Relaxed structures: GaN/Al0.75Ga0.25N on Al0.5Ga0.5N(10−10)

Each layer is strained to the substrate's lattice, and an alloy is one quasirandom cell.

Bulk Al0.75Ga0.25N, strained in its (10-10) plane (12 Al, 4 Ga and 16 N atoms), relaxed in r2SCAN+rVV10:
32
Lattice="10.152 0 0 0 6.284 0 0 -3.142 5.3791" pbc="T T T"
N 0.694 1.573 0.905
Al 3.795 1.571 0.896
N 5.715 1.57 0.899
Ga 8.879 1.572 0.902
N 0.704 4.71 0.907
Al 3.784 4.714 0.898
N 5.693 4.715 0.937
Ga 8.891 4.71 0.908
N 3.17 0.003 1.749
Al 1.272 0.001 1.794
Al 6.322 0 1.786
N 8.223 -0.001 1.825
Al 1.282 3.141 1.796
N 3.191 3.14 1.787
Al 6.308 3.143 1.793
N 8.212 3.142 1.828
N 0.649 -0.003 3.589
Ga 3.794 -0.003 3.59
N 5.747 -0.034 3.576
Al 8.883 -0.007 3.586
N 0.644 3.145 3.586
Al 3.787 3.145 3.587
Al 8.886 3.148 3.584
N 5.688 3.178 3.575
N 8.247 -1.574 4.439
N 8.306 1.573 4.439
Al 1.259 -1.574 4.478
N 3.159 -1.607 4.497
Al 6.335 -1.577 4.482
Al 1.256 1.574 4.475
N 3.163 1.606 4.492
Ga 6.342 1.578 4.479

A superlattice of the two layers (24 Al, 40 Ga and 64 N atoms), relaxed in r2SCAN:
128
Lattice="10.152 0 0 0 6.284 0 0 0 21.9002" pbc="T T T"
N 0.663 1.57 0.88
Ga 3.801 1.566 0.918
N 5.746 1.57 0.879
Ga 8.876 1.57 0.92
N 0.674 4.713 0.884
Ga 3.789 4.717 0.923
N 5.726 4.713 0.928
Ga 8.888 4.713 0.929
Ga 1.262 0.002 1.849
Ga 1.263 3.139 1.846
N 3.195 0.003 1.878
Ga 6.336 0.005 1.858
N 8.272 0 1.869
N 3.197 3.138 1.866
Ga 6.336 3.136 1.855
N 8.272 3.141 1.867
N 0.657 0 3.692
Ga 3.802 0.001 3.713
N 5.733 0.003 3.699
Ga 8.878 0 3.709
N 0.658 3.141 3.69
Ga 3.801 3.141 3.708
N 5.733 3.139 3.697
Ga 8.879 3.141 3.707
Ga 1.264 1.571 4.64
Ga 6.34 1.571 4.646
Ga 1.265 4.713 4.639
Ga 6.339 4.712 4.641
N 3.195 1.572 4.658
N 8.271 1.571 4.652
N 3.196 4.712 4.656
N 8.271 4.712 4.651
N 0.658 1.571 6.484
Ga 3.802 1.571 6.498
N 5.733 1.571 6.486
Ga 8.879 1.571 6.491
N 0.658 4.713 6.483
Ga 3.802 4.713 6.498
N 5.734 4.713 6.484
Ga 8.879 4.713 6.491
Ga 1.265 0 7.432
N 3.196 0 7.447
Ga 6.341 0 7.431
N 8.273 0 7.436
Ga 1.265 3.142 7.431
N 3.195 3.142 7.444
Ga 6.341 3.142 7.431
N 8.273 3.142 7.435
N 0.663 0.001 9.278
Ga 3.8 0 9.29
N 5.733 0.001 9.271
Ga 8.879 0.001 9.275
N 0.662 3.142 9.276
Ga 3.801 3.142 9.284
N 5.734 3.141 9.27
Ga 8.878 3.141 9.274
Ga 1.274 1.572 10.227
Ga 6.329 1.572 10.228
N 8.267 1.572 10.215
Ga 1.274 4.712 10.225
Ga 6.33 4.713 10.221
N 8.267 4.713 10.213
N 3.214 1.574 10.254
N 3.213 4.71 10.252
Al 3.791 1.576 12.044
Al 3.792 4.709 12.04
Ga 8.872 4.71 12.048
N 0.678 1.575 12.085
N 5.694 1.571 12.081
Ga 8.873 1.574 12.051
N 0.677 4.71 12.083
N 5.693 4.714 12.069
N 3.16 0 12.879
N 3.18 3.143 12.931
Al 6.303 3.147 12.942
Al 1.264 6.283 12.946
Al 6.318 6.28 12.931
N 8.213 0 12.969
Al 1.274 3.143 12.952
N 8.201 3.143 12.975
N 0.634 3.145 14.737
Al 3.778 3.146 14.73
Al 8.876 3.149 14.729
N 5.679 3.181 14.722
N 5.739 6.247 14.719
N 0.64 6.281 14.738
Ga 3.785 6.281 14.726
Al 8.874 6.277 14.73
Al 1.247 1.574 15.621
N 3.155 1.605 15.631
Ga 6.333 1.578 15.623
N 8.298 1.573 15.585
Al 1.249 4.711 15.625
N 3.149 4.679 15.636
Al 6.327 4.707 15.629
N 8.238 4.711 15.586
N 0.695 1.568 17.43
Al 3.775 1.571 17.415
Ga 8.881 1.569 17.435
N 0.684 4.715 17.429
Al 3.786 4.713 17.413
N 5.705 4.712 17.423
Ga 8.869 4.715 17.43
N 5.683 1.572 17.459
Al 6.297 0 18.316
Al 1.263 3.143 18.315
N 3.161 3.145 18.264
Al 6.311 3.142 18.309
Al 1.272 6.282 18.318
N 3.181 6.281 18.303
N 8.2 0 18.357
N 8.212 3.141 18.354
N 0.63 0.002 20.102
Al 3.78 0.003 20.1
N 5.679 0.036 20.099
Al 8.876 0.005 20.112
N 0.636 3.139 20.107
Ga 3.786 3.139 20.106
N 5.738 3.107 20.1
Al 8.875 3.136 20.115
N 3.13 1.533 20.989
Al 1.239 1.567 20.99
Al 6.34 1.564 20.995
N 8.243 1.568 20.972
Al 1.238 4.716 20.989
Ga 6.345 4.72 20.998
N 8.302 4.715 20.974
N 3.137 4.75 20.986
